Relaxed structures from a DFT study of an O vacancy near the interface of amorphous SiO2 on amorphous InGaZnO4 (model 2)

They can include metastable forms and reference structures, such as a clean host or a free molecule. Learned potentials proposed many of the starting structures, and made any amorphous part.

A reaction's end (Ga20HIn20O149Si35Zn20, charge +1), relaxed in HSE06:
245
Lattice="11 0 0 0 11 0 0 0 26.7144" pbc="T T T"
O 6.955 1.395 0.134
In 8.356 5.681 0.062
In 10.995 9.032 0.062
O 3.534 9.05 0.126
Zn 9.011 1.138 0.208
O 7.233 3.885 0.531
Zn 10.717 3.495 0.619
O 6.743 6.862 0.745
Zn 5.865 0.08 0.901
O 6.809 9.423 0.913
O 9.748 10.543 0.985
Ga 2.548 10.519 1.093
Zn 2.683 7.562 1.216
O 9.786 7.845 1.341
Zn 2.347 2.575 1.716
O 3.988 6.264 1.718
O 4.231 0.025 1.792
O 9.509 2.388 1.765
O 1.468 9.17 1.808
O 0.989 4.073 2.034
O 1.635 0.858 2.144
O 9.063 5.322 2.076
Zn 10.736 6.53 2.324
In 8.518 9.231 2.256
Zn 10.566 0.745 2.419
In 7.912 3.433 2.594
In 5.755 6.656 2.593
O 3.502 3.341 2.994
O 1.51 6.828 2.952
In 2.874 5.269 3.201
O 6.618 2.041 3.41
O 7.48 7.648 3.455
Ga 4.562 10.282 3.472
O 8.944 10.818 3.535
Ga 1.644 8.591 3.628
O 6.776 5.078 3.659
O 3.539 8.776 3.733
In 0.094 3.619 3.834
Ga 8.509 5.993 3.812
O 6.356 10.213 3.783
Zn 4.815 2.417 4.026
Zn 1.918 0.813 4.218
O 0.177 1.647 4.247
Ga 7.39 0.671 4.393
O 9.17 4.053 4.403
O 4.46 6.271 4.428
O 10.086 6.702 4.426
O 3.852 0.642 4.502
O 0.924 10.009 4.616
Zn 10.105 0.12 5.145
O 1.551 4.649 5.116
Zn 6.878 8.696 5.104
Ga 5.753 5.151 5.335
Ga 3.726 7.728 5.453
O 1.799 7.789 5.547
O 4.581 3.672 5.606
O 8.615 1.337 5.66
O 5.031 9.024 5.98
In 0.283 6.34 6.096
O 8.31 9.563 6.092
Ga 2.793 3.639 6.161
O 6.653 6.726 6.151
O 6.15 0.979 6.302
O 2.385 1.831 6.346
In 9.011 3.24 6.402
O 7.059 4.224 6.435
In 4.285 0.098 6.516
Ga 1.11 9.492 6.456
O 0.012 10.984 6.935
O 3.956 6.694 7.041
O 9.56 5.326 7.131
Zn 7.838 0.38 7.268
Zn 6.159 2.697 7.304
Ga 7.747 5.803 7.331
O 2.701 9.89 7.276
Ga 0.891 1.508 7.43
O 10.847 3.015 7.417
O 10.893 8.329 7.445
Zn 5.549 7.752 7.482
Ga 9.081 8.829 7.537
O 2.853 4.135 7.925
O 8.054 2.264 8.188
O 1.068 6.095 8.181
Ga 2.978 5.969 8.384
O 8.225 7.428 8.375
O 4.365 0.632 8.6
Zn 10.901 4.555 8.59
O 8.425 10.13 8.75
Zn 3.308 2.517 8.9
O 1.607 1.502 9.138
O 5.453 3.058 9.075
O 7.202 5.272 9.071
O 5.424 8.716 9.073
Ga 0.673 7.806 9.215
In 3.558 9.692 9.167
O 2.58 7.739 9.554
O 4.179 5.775 9.846
Ga 8.712 6.184 9.833
Ga 8.605 2.688 9.859
Ga 5.667 4.678 9.926
Zn 9.912 10.592 9.932
O 0.548 9.571 10.026
O 9.479 4.382 10.211
O 10.345 7.058 10.248
In 7.133 8.97 10.157
O 9.945 1.504 10.278
In 5.253 1.316 10.39
Ga 0.675 2.019 10.601
O 3.713 2.644 10.887
O 1.039 3.788 11.046
O 3.524 10.596 11.058
Ga 3.692 7.09 11.163
O 7.876 7.175 11.161
O 6.196 10.637 11.173
O 7.396 2.142 11.264
O 8.826 9.736 11.458
Ga 2.773 3.894 11.746
O 6.015 4.816 11.741
In 1.585 10.131 11.731
Zn 10.582 4.705 12.012
O 5.257 7.913 11.966
O 0.928 1.109 12.175
In 9.698 7.963 12.212
O 3.032 5.674 12.294
O 2.685 8.283 12.26
In 7.733 0.278 12.369
Zn 7.138 3.527 12.584
In 6.679 6.516 12.768
In 4.4 9.702 12.754
O 10.777 6.349 12.912
Zn 1.495 7.054 13.203
O 0.337 9.095 13.292
O 2.702 3.396 13.522
O 8.137 4.791 13.712
O 8.131 7.747 13.749
O 2.508 10.486 13.798
O 5.741 10.992 13.822
In 0.994 2.163 13.938
O 10.407 3.571 13.874
O 8.826 0.695 13.968
O 6.152 2.61 14.147
In 3.552 5.083 14.309
O 5.362 6.206 14.453
Si 1.177 9.876 14.468
H 6.845 2.974 14.752
Si 9.218 4.209 14.823
Si 5.637 1.191 14.897
O 0.171 0.082 14.954
O 2.257 6.535 15.073
Si 9.541 10.966 15.192
Si 8.232 8.089 15.322
O 4.138 1.455 15.392
O 9.053 9.461 15.441
O 8.296 3.034 15.574
O 4.131 8.257 15.597
Si 5.375 7.219 15.749
O 1.516 8.946 15.736
O 1.641 2.459 15.802
O 6.69 8.123 15.851
Si 2.61 7.805 16.034
O 6.658 1.094 16.155
Si 3.153 2.42 16.234
O 3.882 3.977 16.206
O 8.991 7.034 16.242
O 9.264 0.779 16.558
Si 8.044 1.812 16.631
Si 9.409 5.621 16.898
O 5.129 6.204 16.982
Si 4.662 4.738 17.476
O 2.661 7.531 17.6
O 3.181 1.965 17.76
O 8.212 5.015 17.825
O 5.915 3.842 17.868
O 10.546 6.01 18.011
O 7.989 2.387 18.124
O 0.771 0.748 18.425
Si 7.391 3.828 18.543
O 3.649 4.845 18.692
Si 2.014 1.745 18.848
Si 2.557 7.907 19.171
O 9.859 9.761 19.207
O 1.379 3.159 19.28
O 2.973 9.437 19.448
Si 10.863 0.007 19.562
Si 10.81 6.487 19.56
O 1.065 7.498 19.591
O 2.871 1.051 20.032
O 7.346 3.945 20.136
O 3.564 7.037 20.064
Si 3.754 5.453 20.201
O 9.942 1.095 20.346
O 9.641 7.381 20.266
O 0.094 5.139 20.428
Si 9.27 8.942 20.528
Si 2.548 10.558 20.549
O 0.953 10.444 20.63
Si 1.212 3.985 20.66
O 5.209 5.259 20.793
O 7.687 9.003 20.915
O 2.605 4.722 21.05
Si 6.47 4.478 21.395
Si 9.4 0.529 21.773
O 0.915 2.878 21.793
O 9.807 9.91 21.776
O 7.781 0.489 21.854
O 3.192 10.406 21.989
Si 7.253 9.965 22.183
O 5.887 3.245 22.25
O 7.33 5.502 22.255
O 5.662 9.848 22.28
O 10.038 1.44 22.938
Si 4.423 10.578 22.998
Si 0.429 2.24 23.185
O 4.878 1.087 23.328
O 9.603 4.966 23.408
O 8.846 7.382 23.371
Si 8.258 5.875 23.518
Si 5.31 2.607 23.597
O 7.852 9.693 23.674
O 1.379 1.215 24.026
O 3.957 3.337 24.168
O 0.426 3.449 24.239
O 0.933 5.975 24.287
Si 8.882 8.65 24.376
O 3.955 9.902 24.375
Si 10.761 4.876 24.503
O 6.452 2.78 24.745
O 3.205 7.352 24.783
O 10.307 9.17 24.846
O 7.532 5.625 24.906
Si 2.059 6.367 25.38
Si 4.015 8.639 25.363
O 5.586 8.262 25.473
Si 1.21 1.271 25.651
Si 3.469 3.517 25.694
O 8.172 8.165 25.782
O 2.783 4.962 25.892
O 10.215 4.896 26.051
O 10.794 1.82 26.204
O 2.375 2.377 26.244
O 1.549 10.816 26.258
Si 6.353 2.856 26.363
Si 6.759 8.201 26.546
O 1.317 7.137 26.59
O 4.755 3.158 26.654
